Relaxed surfaces of PtW2Ni9 (I4/mmm)

Miller indices refer to the conventional cell with roughly a = 3.6 Å, c = 21.7 Å. A slab's termination, or an adsorbate's site, needn't be the most stable one. Unless it was free, the lattice is the bulk crystal's, which may come from another functional.

A (001) slab (18 Ni, 2 Pt and 4 W atoms), relaxed in r2SCAN with the first 12 atoms held:
24
Lattice="3.5852 0 0 0 7.1751 0 0 0 23.7323" pbc="T T F"
Ni 0 0 6.144
Pt 1.793 1.794 6.148
Ni 0 3.588 6.144
Pt 1.793 5.382 6.148
Ni 1.793 0.001 7.987
Ni 0 1.794 7.992
Ni 1.793 3.588 7.987
Ni 0 5.382 7.992
W 0 0.001 9.736
Ni 1.793 1.794 9.706
W 0 3.588 9.736
Ni 1.793 5.382 9.706
Ni 1.793 0.001 11.549
Ni 0 1.795 11.549
Ni 1.793 3.588 11.549
Ni 0 5.382 11.549
Ni 0 0.001 13.397
W 1.793 1.795 13.383
Ni 0 3.588 13.397
W 1.793 5.382 13.383
Ni 1.793 0.001 15.055
Ni 0 1.794 15.055
Ni 1.793 3.588 15.055
Ni 0 5.382 15.055

A (001) slab (18 Ni, 2 Pt and 4 W atoms), relaxed in r2SCAN with the first 12 atoms held:
24
Lattice="3.5852 0 0 0 7.1751 0 0 0 23.7323" pbc="T T F"
Ni 1.793 0.001 6.175
Ni 0 1.794 6.175
Ni 1.793 3.588 6.175
Ni 0 5.382 6.175
Ni 0 0.001 7.833
W 1.793 1.795 7.846
Ni 0 3.588 7.833
W 1.793 5.382 7.846
Ni 1.793 0.001 9.68
Ni 0 1.795 9.68
Ni 1.793 3.588 9.68
Ni 0 5.382 9.68
W 0 0.001 11.479
Ni 1.793 1.794 11.549
W 0 3.588 11.479
Ni 1.793 5.382 11.549
Ni 1.793 0.001 13.243
Ni 0 1.794 13.238
Ni 1.793 3.588 13.243
Ni 0 5.382 13.238
Ni 0 0 15.085
Pt 1.793 1.794 15.081
Ni 0 3.588 15.085
Pt 1.793 5.382 15.081

A (001) slab with H2O added as an adsorbate (2 H, 36 Ni, 1 O, 4 Pt and 8 W atoms), relaxed in r2SCAN with the first 24 atoms held:
51
Lattice="7.1704 0 0 0 7.1751 0 0 0 23.7323" pbc="T T F"
Ni 0 0 6.144
Ni 3.585 0 6.144
Pt 1.793 1.794 6.148
Pt 5.378 1.794 6.148
Ni 0 3.588 6.144
Ni 3.585 3.588 6.144
Pt 1.793 5.382 6.148
Pt 5.378 5.382 6.148
Ni 1.793 0.001 7.987
Ni 5.378 0.001 7.987
Ni 0 1.794 7.992
Ni 3.585 1.794 7.992
Ni 1.793 3.588 7.987
Ni 5.378 3.588 7.987
Ni 0 5.382 7.992
Ni 3.585 5.382 7.992
W 0 0.001 9.736
W 3.585 0.001 9.736
Ni 1.793 1.794 9.706
Ni 5.378 1.794 9.706
W 0 3.588 9.736
W 3.585 3.588 9.736
Ni 1.793 5.382 9.706
Ni 5.378 5.382 9.706
Ni 1.791 0.004 11.545
Ni 5.38 0.004 11.546
Ni 0 1.795 11.548
Ni 3.585 1.795 11.548
Ni 1.791 3.585 11.545
Ni 5.38 3.585 11.546
Ni -0.001 5.381 11.547
Ni 3.586 5.382 11.542
Ni 3.588 0.011 13.381
Ni 7.167 0.015 13.397
W 1.785 1.796 13.391
W 5.384 1.796 13.387
Ni 3.588 3.579 13.384
Ni 7.167 3.571 13.401
W 1.792 5.382 13.382
W 5.378 5.382 13.386
Ni 1.803 3.609 15.047
Ni 1.804 7.152 15.043
Ni 5.365 7.155 15.048
Ni 3.578 1.793 15.051
Ni 7.168 1.798 15.13
Ni 5.365 3.608 15.053
Ni 0.01 5.383 15.054
Ni 3.576 5.383 15.052
O 0.03 1.656 17.209
H 0.394 0.772 17.367
H 0.698 2.283 17.516

A (001) slab with H2O added as an adsorbate (2 H, 36 Ni, 1 O, 4 Pt and 8 W atoms, net moment 0.9 μB), relaxed in r2SCAN with the first 24 atoms held:
51
Lattice="7.1704 0 0 0 7.1751 0 0 0 23.7323" pbc="T T F"
Ni 1.793 0.001 6.175
Ni 5.378 0.001 6.175
Ni 0 1.794 6.175
Ni 3.585 1.794 6.175
Ni 1.793 3.588 6.175
Ni 5.378 3.588 6.175
Ni 0 5.382 6.175
Ni 3.585 5.382 6.175
Ni 0 0.001 7.833
Ni 3.585 0.001 7.833
W 1.793 1.795 7.846
W 5.378 1.795 7.846
Ni 0 3.588 7.833
Ni 3.585 3.588 7.833
W 1.793 5.382 7.846
W 5.378 5.382 7.846
Ni 1.793 0.001 9.68
Ni 5.378 0.001 9.68
Ni 0 1.795 9.68
Ni 3.585 1.795 9.68
Ni 1.793 3.588 9.68
Ni 5.378 3.588 9.68
Ni 0 5.382 9.68
Ni 3.585 5.382 9.68
W 3.585 0.001 11.479
W 7.169 0.001 11.484
Ni 1.789 1.791 11.55
Ni 5.382 1.79 11.547
W 0.001 3.588 11.479
W 3.585 3.588 11.473
Ni 1.789 5.386 11.55
Ni 5.382 5.386 11.547
Ni 3.588 1.793 13.224
Ni 1.788 3.588 13.23
Ni 5.381 3.588 13.227
Ni 3.588 5.384 13.224
Ni 1.784 0.001 13.255
Ni 5.388 0.001 13.263
Ni 7.168 1.783 13.252
Ni 7.168 5.394 13.252
Ni 3.594 0.001 15.071
Pt 1.803 1.797 15.063
Pt 5.363 1.821 15.068
Ni 0.011 3.589 15.071
Ni 3.57 3.588 15.077
Pt 1.803 5.38 15.063
Pt 5.363 5.356 15.068
Ni 7.145 0.001 15.317
O 0.149 0.003 17.381
H 0.716 0.778 17.521
H 0.728 6.412 17.523

A (001) slab with NH3 added as an adsorbate (3 H, 1 N, 36 Ni, 4 Pt and 8 W atoms, net moment 0.6 μB), relaxed in r2SCAN with the first 24 atoms held:
52
Lattice="7.1704 0 0 0 7.1751 0 0 0 23.7323" pbc="T T F"
Ni 0 0 6.144
Ni 3.585 0 6.144
Pt 1.793 1.794 6.148
Pt 5.378 1.794 6.148
Ni 0 3.588 6.144
Ni 3.585 3.588 6.144
Pt 1.793 5.382 6.148
Pt 5.378 5.382 6.148
Ni 1.793 0.001 7.987
Ni 5.378 0.001 7.987
Ni 0 1.794 7.992
Ni 3.585 1.794 7.992
Ni 1.793 3.588 7.987
Ni 5.378 3.588 7.987
Ni 0 5.382 7.992
Ni 3.585 5.382 7.992
W 0 0.001 9.736
W 3.585 0.001 9.736
Ni 1.793 1.794 9.706
Ni 5.378 1.794 9.706
W 0 3.588 9.736
W 3.585 3.588 9.736
Ni 1.793 5.382 9.706
Ni 5.378 5.382 9.706
Ni 1.793 0.001 11.547
Ni 5.378 0.001 11.541
Ni 0.004 1.796 11.545
Ni 3.582 1.796 11.544
Ni 1.793 3.588 11.544
Ni 5.378 3.588 11.546
Ni 0.004 5.38 11.544
Ni 3.582 5.381 11.544
Ni 0.008 0.001 13.381
Ni 3.576 0.001 13.38
W 1.793 1.799 13.393
W 5.377 1.798 13.386
Ni 0.025 3.588 13.394
Ni 3.562 3.588 13.395
W 1.793 5.377 13.392
W 5.377 5.379 13.386
Ni 3.605 1.782 15.046
Ni 7.151 1.783 15.046
Ni 5.379 3.588 15.047
Ni 3.605 5.394 15.046
Ni 7.151 5.394 15.046
Ni 1.793 0.001 15.054
Ni 5.378 0.001 15.051
Ni 1.788 3.589 15.158
N 1.832 3.59 17.175
H 1.326 2.791 17.543
H 2.791 3.549 17.504
H 1.4 4.431 17.542

A (001) slab with NH3 added as an adsorbate (3 H, 1 N, 36 Ni, 4 Pt and 8 W atoms, net moment 0.9 μB), relaxed in r2SCAN with the first 24 atoms held:
52
Lattice="7.1704 0 0 0 7.1751 0 0 0 23.7323" pbc="T T F"
Ni 1.793 0.001 6.175
Ni 5.378 0.001 6.175
Ni 0 1.794 6.175
Ni 3.585 1.794 6.175
Ni 1.793 3.588 6.175
Ni 5.378 3.588 6.175
Ni 0 5.382 6.175
Ni 3.585 5.382 6.175
Ni 0 0.001 7.833
Ni 3.585 0.001 7.833
W 1.793 1.795 7.846
W 5.378 1.795 7.846
Ni 0 3.588 7.833
Ni 3.585 3.588 7.833
W 1.793 5.382 7.846
W 5.378 5.382 7.846
Ni 1.793 0.001 9.68
Ni 5.378 0.001 9.68
Ni 0 1.795 9.68
Ni 3.585 1.795 9.68
Ni 1.793 3.588 9.68
Ni 5.378 3.588 9.68
Ni 0 5.382 9.68
Ni 3.585 5.382 9.68
W 0 0.001 11.481
W 3.585 0.001 11.474
Ni 1.79 1.798 11.549
Ni 5.381 1.798 11.549
W 0 3.588 11.488
W 3.585 3.588 11.48
Ni 1.79 5.379 11.549
Ni 5.381 5.379 11.549
Ni 1.788 0.001 13.23
Ni 5.382 0.001 13.23
Ni 3.585 1.796 13.226
Ni 3.585 5.38 13.226
Ni 0 1.809 13.253
Ni 1.781 3.588 13.259
Ni 5.39 3.588 13.26
Ni 0 5.368 13.253
Ni 0.002 0.001 15.066
Ni 3.584 0.001 15.081
Pt 1.807 1.781 15.063
Pt 5.364 1.778 15.063
Ni 3.587 3.588 15.068
Pt 1.807 5.395 15.063
Pt 5.364 5.398 15.063
Ni 0 3.588 15.368
N 0.002 3.587 17.369
H 6.689 2.764 17.714
H 0.955 3.58 17.719
H 6.701 4.416 17.716

A (001) slab with NH3 added as an adsorbate (3 H, 1 N, 36 Ni, 4 Pt and 8 W atoms, net moment 1 μB), relaxed in r2SCAN with the first 24 atoms held:
52
Lattice="7.1704 0 0 0 7.1751 0 0 0 23.7323" pbc="T T F"
Ni 1.793 0.001 6.175
Ni 5.378 0.001 6.175
Ni 0 1.794 6.175
Ni 3.585 1.794 6.175
Ni 1.793 3.588 6.175
Ni 5.378 3.588 6.175
Ni 0 5.382 6.175
Ni 3.585 5.382 6.175
Ni 0 0.001 7.833
Ni 3.585 0.001 7.833
W 1.793 1.795 7.846
W 5.378 1.795 7.846
Ni 0 3.588 7.833
Ni 3.585 3.588 7.833
W 1.793 5.382 7.846
W 5.378 5.382 7.846
Ni 1.793 0.001 9.68
Ni 5.378 0.001 9.68
Ni 0 1.795 9.68
Ni 3.585 1.795 9.68
Ni 1.793 3.588 9.68
Ni 5.378 3.588 9.68
Ni 0 5.382 9.68
Ni 3.585 5.382 9.68
W 0.001 0.002 11.482
W 3.584 0.002 11.482
Ni 1.793 1.794 11.542
Ni 5.378 1.795 11.54
W 0.001 3.587 11.483
W 3.584 3.587 11.483
Ni 1.792 5.382 11.538
Ni 5.378 5.382 11.55
Ni 1.791 0.019 13.245
Ni 5.377 0.008 13.23
Ni 0.022 1.795 13.245
Ni 3.566 1.795 13.243
Ni 1.791 3.569 13.245
Ni 5.377 3.581 13.231
Ni 0.007 5.382 13.229
Ni 3.577 5.382 13.229
Pt 5.377 1.792 15.085
Ni 3.598 3.601 15.054
Ni 7.154 3.601 15.056
Pt 1.791 5.38 15.085
Pt 5.377 5.385 15.071
Ni 3.593 7.163 15.053
Ni 7.16 7.164 15.054
Pt 1.79 1.798 15.172
N 1.857 1.779 17.362
H 1.432 0.928 17.711
H 2.823 1.814 17.666
H 1.365 2.584 17.731
